Relaxed structures from a DFT study of an adlayer of NH2 on N-terminated ε-TaN(10-11)

They can include metastable forms and reference structures, such as a clean host or a free molecule. Learned potentials proposed many of the starting structures, and made any amorphous part.

A slab (H22N59Ta48), relaxed in rev-vdW-DF2 with the first 56 atoms held:
129
Lattice="10.7408 0 0 0 10.4199 0 0 0 25" pbc="T T F"
N 3.712 1.023 6
N 9.083 3.628 6
N 3.712 6.233 6
N 9.083 8.838 6
Ta 5.541 0 6.553
Ta 0.17 2.605 6.553
Ta 5.541 5.21 6.553
Ta 0.17 7.815 6.553
Ta 2.224 0 6.961
N 7.594 0.559 6.961
Ta 7.594 2.605 6.961
N 2.224 3.164 6.961
Ta 2.224 5.21 6.961
N 7.594 5.769 6.961
Ta 7.594 7.815 6.961
N 2.224 8.374 6.961
Ta 9.648 0 7.369
Ta 4.277 2.605 7.369
Ta 9.648 5.21 7.369
Ta 4.277 7.815 7.369
N 0.735 1.023 7.922
N 6.106 3.628 7.922
N 0.735 6.233 7.922
N 6.106 8.838 7.922
N 5.292 1.023 8.447
N 10.662 3.628 8.447
N 5.292 6.233 8.447
N 10.662 8.838 8.447
Ta 7.12 0 9
Ta 1.75 2.605 9
Ta 7.12 5.21 9
Ta 1.75 7.815 9
Ta 3.803 0 9.408
N 9.174 0.559 9.408
Ta 9.174 2.605 9.408
N 3.803 3.164 9.408
Ta 3.803 5.21 9.408
N 9.174 5.769 9.408
Ta 9.174 7.815 9.408
N 3.803 8.374 9.408
Ta 0.486 0 9.816
Ta 5.857 2.605 9.816
Ta 0.486 5.21 9.816
Ta 5.857 7.815 9.816
N 2.315 1.023 10.369
N 7.685 3.628 10.369
N 2.315 6.233 10.369
N 7.685 8.838 10.369
N 6.872 1.023 10.894
N 1.501 3.628 10.894
N 6.872 6.233 10.894
N 1.501 8.838 10.894
Ta 8.7 0 11.447
Ta 3.33 2.605 11.447
Ta 8.7 5.21 11.447
Ta 3.33 7.815 11.447
N 0.023 0.575 11.831
Ta 0.001 2.611 11.83
N 5.383 3.177 11.839
Ta 5.358 5.217 11.837
Ta 0.004 7.81 11.823
N 5.386 8.385 11.833
Ta 5.375 0.006 11.851
N 0.013 5.773 11.854
Ta 7.453 2.615 12.241
Ta 2.098 0.012 12.285
Ta 2.084 5.212 12.301
Ta 7.453 7.809 12.259
N 3.893 1.019 12.829
N 9.254 3.626 12.782
N 3.885 6.224 12.827
N 9.263 8.828 12.768
N 8.445 0.971 13.349
N 3.075 3.589 13.402
N 8.416 6.194 13.444
N 3.095 8.806 13.39
Ta 5.009 2.566 13.898
Ta 10.337 5.171 13.921
Ta 5.009 7.784 13.881
Ta 10.376 10.373 13.878
Ta 6.837 0.047 14.237
N 6.99 3.178 14.191
N 6.974 8.477 14.198
N 1.601 0.674 14.258
Ta 1.444 2.662 14.279
Ta 6.83 5.201 14.34
N 1.573 5.856 14.278
Ta 1.485 7.846 14.253
Ta 8.947 2.479 14.73
Ta 8.952 7.873 14.762
Ta 3.571 5.206 14.918
Ta 3.564 10.397 14.906
N 5.336 0.943 15.118
N 10.553 3.551 15.144
N 5.356 6.195 15.111
N 10.657 8.769 15.085
N 9.999 0.906 15.786
N 4.711 3.596 15.783
N 9.855 6.204 15.774
N 4.724 8.8 15.795
N 2.176 3.829 15.978
N 2.203 8.993 15.978
N 7.698 1.762 16.235
H 5.589 3.902 16.232
H 0.1 1.169 16.301
H 6.712 2.007 16.321
N 7.379 4.842 16.35
H 9.142 5.643 16.275
H 5.581 9.104 16.257
H 9.472 0.236 16.358
H 4.243 2.91 16.39
H 1.347 4.273 16.378
H 10.631 6.413 16.406
H 4.282 8.091 16.398
H 1.378 9.432 16.389
N 8.239 8.429 16.625
N 3.278 1.01 16.735
H 2.585 3.219 16.693
H 2.624 8.377 16.681
H 7.738 3.989 16.789
N 3.311 6.228 16.76
H 7.25 8.398 16.873
H 7.979 1.199 17.04
H 7.098 5.519 17.063
H 2.465 0.782 17.314
H 4.099 0.992 17.346
H 2.496 5.997 17.335
H 4.135 6.168 17.364
H 8.791 8.261 17.47

A slab (H22N59Ta48), relaxed in rev-vdW-DF2 with the first 56 atoms held:
129
Lattice="10.7408 0 0 0 10.4199 0 0 0 25" pbc="T T F"
N 3.712 1.023 6
N 9.083 3.628 6
N 3.712 6.233 6
N 9.083 8.838 6
Ta 5.541 0 6.553
Ta 0.17 2.605 6.553
Ta 5.541 5.21 6.553
Ta 0.17 7.815 6.553
Ta 2.224 0 6.961
N 7.594 0.559 6.961
Ta 7.594 2.605 6.961
N 2.224 3.164 6.961
Ta 2.224 5.21 6.961
N 7.594 5.769 6.961
Ta 7.594 7.815 6.961
N 2.224 8.374 6.961
Ta 9.648 0 7.369
Ta 4.277 2.605 7.369
Ta 9.648 5.21 7.369
Ta 4.277 7.815 7.369
N 0.735 1.023 7.922
N 6.106 3.628 7.922
N 0.735 6.233 7.922
N 6.106 8.838 7.922
N 5.292 1.023 8.447
N 10.662 3.628 8.447
N 5.292 6.233 8.447
N 10.662 8.838 8.447
Ta 7.12 0 9
Ta 1.75 2.605 9
Ta 7.12 5.21 9
Ta 1.75 7.815 9
Ta 3.803 0 9.408
N 9.174 0.559 9.408
Ta 9.174 2.605 9.408
N 3.803 3.164 9.408
Ta 3.803 5.21 9.408
N 9.174 5.769 9.408
Ta 9.174 7.815 9.408
N 3.803 8.374 9.408
Ta 0.486 0 9.816
Ta 5.857 2.605 9.816
Ta 0.486 5.21 9.816
Ta 5.857 7.815 9.816
N 2.315 1.023 10.369
N 7.685 3.628 10.369
N 2.315 6.233 10.369
N 7.685 8.838 10.369
N 6.872 1.023 10.894
N 1.501 3.628 10.894
N 6.872 6.233 10.894
N 1.501 8.838 10.894
Ta 8.7 0 11.447
Ta 3.33 2.605 11.447
Ta 8.7 5.21 11.447
Ta 3.33 7.815 11.447
N 0.017 0.578 11.828
Ta 0.011 2.613 11.846
N 5.38 3.176 11.847
Ta 5.362 5.217 11.839
Ta 0.007 7.81 11.826
N 5.392 8.395 11.824
Ta 5.37 0.014 11.858
N 0.015 5.772 11.854
Ta 2.082 0.011 12.248
Ta 7.448 2.61 12.245
Ta 2.083 5.203 12.308
Ta 7.46 7.816 12.256
N 3.882 1.034 12.819
N 9.261 3.617 12.791
N 3.895 6.231 12.823
N 9.266 8.829 12.769
N 8.422 0.962 13.351
N 8.426 6.197 13.436
N 3.099 8.81 13.363
N 3.064 3.586 13.456
Ta 5 2.587 13.918
Ta 10.341 5.162 13.917
Ta 5.03 7.798 13.865
Ta 10.366 10.368 13.87
N 1.561 0.586 14.168
N 6.979 3.17 14.194
N 6.987 8.511 14.192
Ta 6.807 0.075 14.278
Ta 6.859 5.199 14.326
N 1.572 5.893 14.256
Ta 1.488 7.863 14.251
Ta 1.524 2.631 14.481
Ta 8.949 2.473 14.718
Ta 8.948 7.865 14.761
Ta 3.537 10.36 14.809
Ta 3.605 5.288 14.897
N 5.415 6.229 15.099
N 10.652 8.758 15.098
N 5.238 0.976 15.16
N 10.587 3.512 15.155
N 9.99 0.9 15.786
N 4.723 3.675 15.795
N 9.854 6.188 15.778
N 4.703 8.82 15.764
N 2.167 4.106 16.021
N 2.226 9.077 16.012
N 7.631 1.622 16.137
N 2.624 1.443 16.159
H 5.622 3.985 16.209
H 1.314 4.62 16.244
H 9.476 0.212 16.348
H 0.044 1.222 16.34
H 6.678 1.956 16.293
H 9.147 5.627 16.285
H 4.258 8.085 16.345
H 5.534 9.15 16.255
N 7.378 4.813 16.358
H 10.615 6.433 16.416
H 1.333 9.431 16.359
H 4.271 3.09 16.495
H 1.924 0.876 16.645
N 8.213 8.392 16.626
H 2.618 8.43 16.707
H 7.739 3.963 16.802
N 3.424 6.364 16.765
H 7.217 8.338 16.842
H 7.918 1.062 16.942
H 3.198 1.846 16.906
H 2.513 3.729 16.902
H 7.114 5.493 17.074
H 4.269 6.254 17.332
H 2.628 6.139 17.369
H 8.742 8.192 17.479

A slab (H24N60Ta48), relaxed in rev-vdW-DF2 with the first 56 atoms held:
132
Lattice="10.7408 0 0 0 10.4199 0 0 0 25" pbc="T T F"
N 3.712 1.023 6
N 9.083 3.628 6
N 3.712 6.233 6
N 9.083 8.838 6
Ta 5.541 0 6.553
Ta 0.17 2.605 6.553
Ta 5.541 5.21 6.553
Ta 0.17 7.815 6.553
Ta 2.224 0 6.961
N 7.594 0.559 6.961
Ta 7.594 2.605 6.961
N 2.224 3.164 6.961
Ta 2.224 5.21 6.961
N 7.594 5.769 6.961
Ta 7.594 7.815 6.961
N 2.224 8.374 6.961
Ta 9.648 0 7.369
Ta 4.277 2.605 7.369
Ta 9.648 5.21 7.369
Ta 4.277 7.815 7.369
N 0.735 1.023 7.922
N 6.106 3.628 7.922
N 0.735 6.233 7.922
N 6.106 8.838 7.922
N 5.292 1.023 8.447
N 10.662 3.628 8.447
N 5.292 6.233 8.447
N 10.662 8.838 8.447
Ta 7.12 0 9
Ta 1.75 2.605 9
Ta 7.12 5.21 9
Ta 1.75 7.815 9
Ta 3.803 0 9.408
N 9.174 0.559 9.408
Ta 9.174 2.605 9.408
N 3.803 3.164 9.408
Ta 3.803 5.21 9.408
N 9.174 5.769 9.408
Ta 9.174 7.815 9.408
N 3.803 8.374 9.408
Ta 0.486 0 9.816
Ta 5.857 2.605 9.816
Ta 0.486 5.21 9.816
Ta 5.857 7.815 9.816
N 2.315 1.023 10.369
N 7.685 3.628 10.369
N 2.315 6.233 10.369
N 7.685 8.838 10.369
N 6.872 1.023 10.894
N 1.501 3.628 10.894
N 6.872 6.233 10.894
N 1.501 8.838 10.894
Ta 8.7 0 11.447
Ta 3.33 2.605 11.447
Ta 8.7 5.21 11.447
Ta 3.33 7.815 11.447
Ta 5.361 0.014 11.831
N 0.016 0.58 11.828
Ta 0.003 2.614 11.84
Ta 5.36 5.215 11.829
Ta 0.007 7.807 11.822
N 5.391 8.395 11.814
N 5.392 3.176 11.851
N 0.012 5.77 11.851
Ta 2.085 0.011 12.239
Ta 7.468 2.607 12.28
Ta 2.084 5.207 12.299
Ta 7.461 7.816 12.254
N 3.883 1.033 12.798
N 9.268 3.612 12.811
N 3.89 6.235 12.806
N 9.266 8.822 12.767
N 8.437 0.965 13.391
N 3.084 3.592 13.444
N 8.431 6.195 13.432
N 3.101 8.812 13.35
Ta 5.01 2.593 13.93
Ta 10.34 5.146 13.917
Ta 5.022 7.808 13.853
Ta 10.367 10.357 13.864
N 1.563 0.571 14.154
N 1.579 5.889 14.248
Ta 1.496 7.857 14.239
N 6.989 8.495 14.196
Ta 6.804 0.053 14.259
N 6.997 3.186 14.262
Ta 6.844 5.221 14.336
Ta 1.57 2.611 14.474
Ta 8.951 7.849 14.763
Ta 3.532 10.362 14.802
Ta 8.932 2.483 14.927
Ta 3.594 5.285 14.885
N 5.193 0.996 15.138
N 10.687 3.518 15.068
N 5.358 6.255 15.061
N 10.658 8.738 15.078
N 10.063 0.852 15.784
N 4.74 3.699 15.807
N 9.897 6.191 15.783
N 4.705 8.834 15.756
N 7.529 1.159 16.012
N 2.202 4.096 16.032
N 2.224 9.076 16.003
N 2.623 1.435 16.154
H 5.634 4.024 16.218
H 1.336 4.592 16.244
H 5.545 9.145 16.245
H 0.122 1.206 16.308
H 9.184 5.707 16.344
H 4.259 8.094 16.33
H 1.328 9.427 16.348
H 9.598 0.165 16.386
H 6.707 1.629 16.398
N 7.252 5.222 16.352
H 10.678 6.455 16.388
H 4.308 3.103 16.511
N 8.304 8.462 16.641
H 7.92 0.547 16.733
H 1.94 0.872 16.666
N 3.399 6.39 16.745
H 2.615 8.426 16.696
H 7.875 4.531 16.827
H 3.216 1.854 16.875
N 8.961 3.178 16.933
H 2.563 3.743 16.916
H 7.32 8.371 16.9
H 6.788 5.88 16.976
H 9.855 3.544 17.27
H 2.592 6.17 17.338
H 4.232 6.259 17.327
H 8.867 8.227 17.463
H 8.519 2.636 17.677

A slab (H24N60Ta48), relaxed in rev-vdW-DF2 with the first 56 atoms held:
132
Lattice="10.7408 0 0 0 10.4199 0 0 0 25" pbc="T T F"
N 3.712 1.023 6
N 9.083 3.628 6
N 3.712 6.233 6
N 9.083 8.838 6
Ta 5.541 0 6.553
Ta 0.17 2.605 6.553
Ta 5.541 5.21 6.553
Ta 0.17 7.815 6.553
Ta 2.224 0 6.961
N 7.594 0.559 6.961
Ta 7.594 2.605 6.961
N 2.224 3.164 6.961
Ta 2.224 5.21 6.961
N 7.594 5.769 6.961
Ta 7.594 7.815 6.961
N 2.224 8.374 6.961
Ta 9.648 0 7.369
Ta 4.277 2.605 7.369
Ta 9.648 5.21 7.369
Ta 4.277 7.815 7.369
N 0.735 1.023 7.922
N 6.106 3.628 7.922
N 0.735 6.233 7.922
N 6.106 8.838 7.922
N 5.292 1.023 8.447
N 10.662 3.628 8.447
N 5.292 6.233 8.447
N 10.662 8.838 8.447
Ta 7.12 0 9
Ta 1.75 2.605 9
Ta 7.12 5.21 9
Ta 1.75 7.815 9
Ta 3.803 0 9.408
N 9.174 0.559 9.408
Ta 9.174 2.605 9.408
N 3.803 3.164 9.408
Ta 3.803 5.21 9.408
N 9.174 5.769 9.408
Ta 9.174 7.815 9.408
N 3.803 8.374 9.408
Ta 0.486 0 9.816
Ta 5.857 2.605 9.816
Ta 0.486 5.21 9.816
Ta 5.857 7.815 9.816
N 2.315 1.023 10.369
N 7.685 3.628 10.369
N 2.315 6.233 10.369
N 7.685 8.838 10.369
N 6.872 1.023 10.894
N 1.501 3.628 10.894
N 6.872 6.233 10.894
N 1.501 8.838 10.894
Ta 8.7 0 11.447
Ta 3.33 2.605 11.447
Ta 8.7 5.21 11.447
Ta 3.33 7.815 11.447
Ta 5.362 0.009 11.824
N 0.02 0.576 11.829
Ta 10.735 2.613 11.824
N 5.395 3.177 11.843
Ta 5.356 5.214 11.828
Ta 0.003 7.807 11.818
N 5.385 8.39 11.825
N 0.011 5.77 11.852
Ta 2.099 0.011 12.273
Ta 7.473 2.611 12.279
Ta 2.084 5.213 12.293
Ta 7.453 7.811 12.26
N 3.89 1.023 12.804
N 9.261 3.623 12.796
N 3.882 6.228 12.81
N 9.261 8.821 12.765
N 8.462 0.971 13.384
N 3.092 3.595 13.388
N 8.419 6.191 13.44
N 3.096 8.807 13.381
Ta 5.018 2.569 13.91
Ta 10.331 5.151 13.922
Ta 5.003 7.792 13.875
Ta 10.378 10.362 13.872
Ta 6.839 0.038 14.239
N 1.602 0.653 14.233
Ta 1.471 2.649 14.248
Ta 1.489 7.836 14.239
N 6.975 8.472 14.204
N 7.01 3.19 14.262
Ta 6.82 5.217 14.348
N 1.576 5.851 14.27
Ta 8.95 7.857 14.766
Ta 8.943 2.48 14.942
Ta 3.564 5.199 14.911
Ta 3.543 10.392 14.901
N 5.269 0.964 15.087
N 10.646 3.551 15.074
N 5.303 6.22 15.077
N 10.658 8.748 15.065
N 10.117 0.874 15.792
N 4.734 3.621 15.797
N 9.883 6.198 15.778
N 4.722 8.813 15.793
N 7.577 1.109 16.01
N 2.214 3.803 15.972
N 2.194 8.97 15.975
H 0.24 1.177 16.245
H 5.616 3.93 16.236
H 9.159 5.719 16.331
H 5.584 9.108 16.253
H 9.672 0.206 16.427
H 6.753 1.566 16.409
H 4.282 2.939 16.415
H 1.38 4.237 16.368
N 7.242 5.231 16.354
H 10.677 6.421 16.383
H 4.284 8.103 16.395
H 1.366 9.397 16.391
N 8.307 8.459 16.646
H 7.969 0.476 16.712
N 3.233 1.003 16.728
H 2.617 3.175 16.675
N 3.285 6.232 16.749
H 2.621 8.347 16.669
H 7.854 4.529 16.83
N 8.927 3.17 16.942
H 7.324 8.364 16.91
H 6.753 5.866 16.983
H 2.429 0.761 17.313
H 4.057 1.008 17.335
H 9.81 3.543 17.296
H 2.46 6.002 17.31
H 4.097 6.149 17.368
H 8.875 8.221 17.464
H 8.472 2.629 17.678

A slab (H24N60Ta48), relaxed in rev-vdW-DF2 with the first 56 atoms held:
132
Lattice="10.7408 0 0 0 10.4199 0 0 0 25" pbc="T T F"
N 3.712 1.023 6
N 9.083 3.628 6
N 3.712 6.233 6
N 9.083 8.838 6
Ta 5.541 0 6.553
Ta 0.17 2.605 6.553
Ta 5.541 5.21 6.553
Ta 0.17 7.815 6.553
Ta 2.224 0 6.961
N 7.594 0.559 6.961
Ta 7.594 2.605 6.961
N 2.224 3.164 6.961
Ta 2.224 5.21 6.961
N 7.594 5.769 6.961
Ta 7.594 7.815 6.961
N 2.224 8.374 6.961
Ta 9.648 0 7.369
Ta 4.277 2.605 7.369
Ta 9.648 5.21 7.369
Ta 4.277 7.815 7.369
N 0.735 1.023 7.922
N 6.106 3.628 7.922
N 0.735 6.233 7.922
N 6.106 8.838 7.922
N 5.292 1.023 8.447
N 10.662 3.628 8.447
N 5.292 6.233 8.447
N 10.662 8.838 8.447
Ta 7.12 0 9
Ta 1.75 2.605 9
Ta 7.12 5.21 9
Ta 1.75 7.815 9
Ta 3.803 0 9.408
N 9.174 0.559 9.408
Ta 9.174 2.605 9.408
N 3.803 3.164 9.408
Ta 3.803 5.21 9.408
N 9.174 5.769 9.408
Ta 9.174 7.815 9.408
N 3.803 8.374 9.408
Ta 0.486 0 9.816
Ta 5.857 2.605 9.816
Ta 0.486 5.21 9.816
Ta 5.857 7.815 9.816
N 2.315 1.023 10.369
N 7.685 3.628 10.369
N 2.315 6.233 10.369
N 7.685 8.838 10.369
N 6.872 1.023 10.894
N 1.501 3.628 10.894
N 6.872 6.233 10.894
N 1.501 8.838 10.894
Ta 8.7 0 11.447
Ta 3.33 2.605 11.447
Ta 8.7 5.21 11.447
Ta 3.33 7.815 11.447
Ta 5.364 0.01 11.822
N 0.029 0.577 11.833
Ta 10.728 2.611 11.823
Ta 5.366 5.2 11.82
N 0.008 5.775 11.837
Ta 0.002 7.811 11.817
N 5.389 8.393 11.817
N 5.389 3.166 11.855
Ta 2.111 0.01 12.275
Ta 7.465 2.61 12.292
Ta 2.074 5.206 12.276
Ta 7.459 7.816 12.258
N 3.896 1.026 12.797
N 9.259 3.626 12.803
N 3.889 6.221 12.771
N 9.266 8.829 12.771
N 8.468 0.973 13.387
N 3.052 3.591 13.444
N 8.421 6.191 13.439
N 3.098 8.792 13.38
Ta 4.984 2.555 13.932
Ta 10.338 5.172 13.899
Ta 5.012 7.778 13.856
Ta 10.403 10.374 13.886
Ta 6.837 0.043 14.242
N 1.586 5.854 14.24
Ta 1.486 7.836 14.239
N 6.981 8.473 14.206
N 1.648 0.592 14.258
N 6.992 3.18 14.284
Ta 6.825 5.196 14.346
Ta 1.453 2.615 14.356
Ta 3.595 5.27 14.776
Ta 8.953 7.857 14.768
Ta 3.575 10.302 14.941
Ta 8.96 2.498 14.951
N 5.273 0.952 15.087
N 10.664 3.606 15.074
N 5.299 6.202 15.082
N 10.654 8.753 15.08
N 10.135 0.899 15.789
N 4.556 3.629 15.776
N 9.879 6.197 15.772
N 4.745 8.699 15.783
N 7.594 1.132 16.004
N 2.199 8.925 16.006
H 0.254 1.251 16.237
H 5.599 9.015 16.243
N 1.891 2.64 16.346
H 5.383 3.89 16.329
H 9.159 5.703 16.316
H 9.692 0.238 16.432
H 6.773 1.594 16.4
H 3.864 3.141 16.359
N 7.201 5.239 16.355
H 10.662 6.422 16.388
H 4.314 8.01 16.407
H 1.379 9.384 16.411
N 2.943 5.865 16.646
N 8.319 8.483 16.643
H 7.982 0.495 16.705
H 2.606 8.307 16.712
H 2.518 1.945 16.814
H 7.82 4.553 16.838
N 3.549 0.566 16.942
N 8.938 3.201 16.939
H 1.953 5.832 16.895
H 7.349 8.353 16.939
H 1.421 3.285 16.98
H 6.681 5.856 16.978
H 4.432 0.929 17.304
H 9.82 3.575 17.294
H 3.498 5.645 17.477
H 8.918 8.291 17.45
H 3.074 0.039 17.677
H 8.485 2.658 17.675

A slab (H26N61Ta48), relaxed in rev-vdW-DF2 with the first 56 atoms held:
135
Lattice="10.7408 0 0 0 10.4199 0 0 0 25" pbc="T T F"
N 3.712 1.023 6
N 9.083 3.628 6
N 3.712 6.233 6
N 9.083 8.838 6
Ta 5.541 0 6.553
Ta 0.17 2.605 6.553
Ta 5.541 5.21 6.553
Ta 0.17 7.815 6.553
Ta 2.224 0 6.961
N 7.594 0.559 6.961
Ta 7.594 2.605 6.961
N 2.224 3.164 6.961
Ta 2.224 5.21 6.961
N 7.594 5.769 6.961
Ta 7.594 7.815 6.961
N 2.224 8.374 6.961
Ta 9.648 0 7.369
Ta 4.277 2.605 7.369
Ta 9.648 5.21 7.369
Ta 4.277 7.815 7.369
N 0.735 1.023 7.922
N 6.106 3.628 7.922
N 0.735 6.233 7.922
N 6.106 8.838 7.922
N 5.292 1.023 8.447
N 10.662 3.628 8.447
N 5.292 6.233 8.447
N 10.662 8.838 8.447
Ta 7.12 0 9
Ta 1.75 2.605 9
Ta 7.12 5.21 9
Ta 1.75 7.815 9
Ta 3.803 0 9.408
N 9.174 0.559 9.408
Ta 9.174 2.605 9.408
N 3.803 3.164 9.408
Ta 3.803 5.21 9.408
N 9.174 5.769 9.408
Ta 9.174 7.815 9.408
N 3.803 8.374 9.408
Ta 0.486 0 9.816
Ta 5.857 2.605 9.816
Ta 0.486 5.21 9.816
Ta 5.857 7.815 9.816
N 2.315 1.023 10.369
N 7.685 3.628 10.369
N 2.315 6.233 10.369
N 7.685 8.838 10.369
N 6.872 1.023 10.894
N 1.501 3.628 10.894
N 6.872 6.233 10.894
N 1.501 8.838 10.894
Ta 8.7 0 11.447
Ta 3.33 2.605 11.447
Ta 8.7 5.21 11.447
Ta 3.33 7.815 11.447
Ta 5.36 0.007 11.79
N 0.04 0.57 11.847
N 5.385 3.183 11.843
Ta 5.357 5.211 11.822
Ta 0.009 7.805 11.817
N 5.382 8.383 11.836
Ta 0.006 2.604 11.854
N 0.009 5.768 11.854
Ta 7.46 2.603 12.272
Ta 2.075 5.198 12.303
Ta 7.453 7.814 12.264
Ta 2.143 10.419 12.298
N 3.902 1.066 12.647
N 9.258 3.611 12.812
N 3.882 6.214 12.802
N 9.269 8.822 12.773
N 8.439 0.971 13.38
N 8.424 6.187 13.441
N 3.118 8.794 13.373
N 3.044 3.549 13.453
Ta 4.937 2.516 13.875
Ta 10.336 5.133 13.926
Ta 4.96 7.782 13.888
Ta 10.384 10.352 13.879
Ta 6.823 0.029 14.23
N 6.943 3.151 14.245
Ta 1.525 7.851 14.231
N 6.964 8.491 14.2
N 1.661 0.517 14.263
Ta 6.835 5.184 14.329
N 1.585 5.87 14.262
Ta 1.504 2.563 14.514
Ta 8.96 7.851 14.759
N 5.052 0.739 14.929
Ta 8.867 2.463 14.928
Ta 3.587 5.202 14.882
N 5.343 6.212 15.04
N 10.626 3.514 15.096
N 10.678 8.734 15.072
Ta 3.377 0.033 15.629
N 9.866 0.772 15.777
N 4.695 3.527 15.797
N 9.893 6.195 15.786
N 4.706 8.75 15.848
N 7.359 1.207 16.003
N 2.198 4.036 16.032
H 5.584 3.85 16.211
N 2.19 8.722 16.19
H 5.622 9.006 16.221
H 9.349 0.048 16.293
H 6.526 1.702 16.331
H 1.337 4.524 16.282
N 7.237 5.205 16.343
H 9.177 5.714 16.345
H 10.502 1.226 16.428
N 1.901 1.439 16.439
H 10.683 6.442 16.386
H 4.357 7.989 16.45
H 4.253 2.918 16.496
H 1.197 0.717 16.625
N 8.323 8.5 16.634
H 1.296 8.951 16.634
H 2.654 7.954 16.715
H 7.731 0.659 16.782
H 7.85 4.513 16.827
N 3.499 6.186 16.831
N 8.917 3.127 16.95
H 2.629 3.714 16.897
H 7.345 8.398 16.913
H 6.75 5.847 16.966
H 2.107 1.906 17.325
H 9.799 3.507 17.298
H 4.399 6.122 17.315
H 8.902 8.279 17.449
N 4.027 0.518 17.53
H 2.792 5.858 17.497
H 8.437 2.629 17.702
H 4.926 0.152 17.851
H 3.401 0.576 18.334

A slab (H26N61Ta48), relaxed in rev-vdW-DF2 with the first 56 atoms held:
135
Lattice="10.7408 0 0 0 10.4199 0 0 0 25" pbc="T T F"
N 3.712 1.023 6
N 9.083 3.628 6
N 3.712 6.233 6
N 9.083 8.838 6
Ta 5.541 0 6.553
Ta 0.17 2.605 6.553
Ta 5.541 5.21 6.553
Ta 0.17 7.815 6.553
Ta 2.224 0 6.961
N 7.594 0.559 6.961
Ta 7.594 2.605 6.961
N 2.224 3.164 6.961
Ta 2.224 5.21 6.961
N 7.594 5.769 6.961
Ta 7.594 7.815 6.961
N 2.224 8.374 6.961
Ta 9.648 0 7.369
Ta 4.277 2.605 7.369
Ta 9.648 5.21 7.369
Ta 4.277 7.815 7.369
N 0.735 1.023 7.922
N 6.106 3.628 7.922
N 0.735 6.233 7.922
N 6.106 8.838 7.922
N 5.292 1.023 8.447
N 10.662 3.628 8.447
N 5.292 6.233 8.447
N 10.662 8.838 8.447
Ta 7.12 0 9
Ta 1.75 2.605 9
Ta 7.12 5.21 9
Ta 1.75 7.815 9
Ta 3.803 0 9.408
N 9.174 0.559 9.408
Ta 9.174 2.605 9.408
N 3.803 3.164 9.408
Ta 3.803 5.21 9.408
N 9.174 5.769 9.408
Ta 9.174 7.815 9.408
N 3.803 8.374 9.408
Ta 0.486 0 9.816
Ta 5.857 2.605 9.816
Ta 0.486 5.21 9.816
Ta 5.857 7.815 9.816
N 2.315 1.023 10.369
N 7.685 3.628 10.369
N 2.315 6.233 10.369
N 7.685 8.838 10.369
N 6.872 1.023 10.894
N 1.501 3.628 10.894
N 6.872 6.233 10.894
N 1.501 8.838 10.894
Ta 8.7 0 11.447
Ta 3.33 2.605 11.447
Ta 8.7 5.21 11.447
Ta 3.33 7.815 11.447
N 0.016 0.574 11.824
Ta 0.004 2.611 11.838
Ta 5.362 5.211 11.827
N 0.011 5.77 11.847
Ta 0.004 7.806 11.819
N 5.391 8.405 11.818
Ta 5.371 0.026 11.873
N 5.393 3.174 11.85
Ta 2.088 0.01 12.237
Ta 7.469 2.607 12.274
Ta 2.084 5.205 12.294
Ta 7.456 7.815 12.255
N 9.271 3.612 12.81
N 3.891 6.231 12.8
N 9.26 8.819 12.761
N 3.887 1.045 12.856
N 3.091 8.803 13.344
N 8.45 0.969 13.376
N 3.081 3.592 13.432
N 8.428 6.2 13.428
Ta 5.004 7.802 13.848
Ta 5.011 2.622 13.918
Ta 10.341 5.16 13.911
Ta 10.355 10.352 13.858
N 1.556 0.553 14.143
N 1.581 5.885 14.239
Ta 1.481 7.843 14.227
N 6.981 8.503 14.196
Ta 6.858 0.049 14.287
N 7 3.181 14.256
Ta 6.851 5.213 14.334
Ta 1.576 2.607 14.462
Ta 8.944 7.86 14.764
Ta 3.468 10.308 14.786
Ta 8.982 2.506 14.868
Ta 3.605 5.283 14.868
N 10.723 3.543 15.057
N 5.367 6.252 15.058
N 10.65 8.737 15.081
N 5.169 0.948 15.324
N 10.11 0.885 15.76
N 4.744 3.685 15.788
N 9.894 6.202 15.784
N 4.659 8.787 15.755
N 7.607 1.195 15.959
N 2.226 4.096 16.02
N 2.204 9.066 16.011
N 2.489 1.443 16.167
H 5.637 4.024 16.193
H 1.356 4.581 16.241
H 5.554 9.011 16.193
H 0.177 1.254 16.259
N 7.252 5.218 16.349
H 9.187 5.707 16.343
H 4.22 8.032 16.323
H 1.284 9.38 16.327
H 9.655 0.222 16.393
H 6.935 1.824 16.401
H 10.676 6.464 16.389
H 4.37 3.053 16.5
H 1.835 0.8 16.618
N 8.26 8.466 16.65
H 8.027 0.619 16.691
H 2.598 8.404 16.692
N 5.175 1.08 16.807
H 7.883 4.527 16.818
N 3.401 6.387 16.75
H 2.915 1.972 16.93
N 8.989 3.199 16.898
H 2.629 3.795 16.906
H 7.29 8.247 16.892
H 6.765 5.85 16.983
H 4.295 0.669 17.144
H 5.898 0.442 17.159
H 9.886 3.568 17.219
H 2.574 6.17 17.317
H 4.213 6.194 17.346
H 8.833 8.223 17.464
H 8.587 2.634 17.65
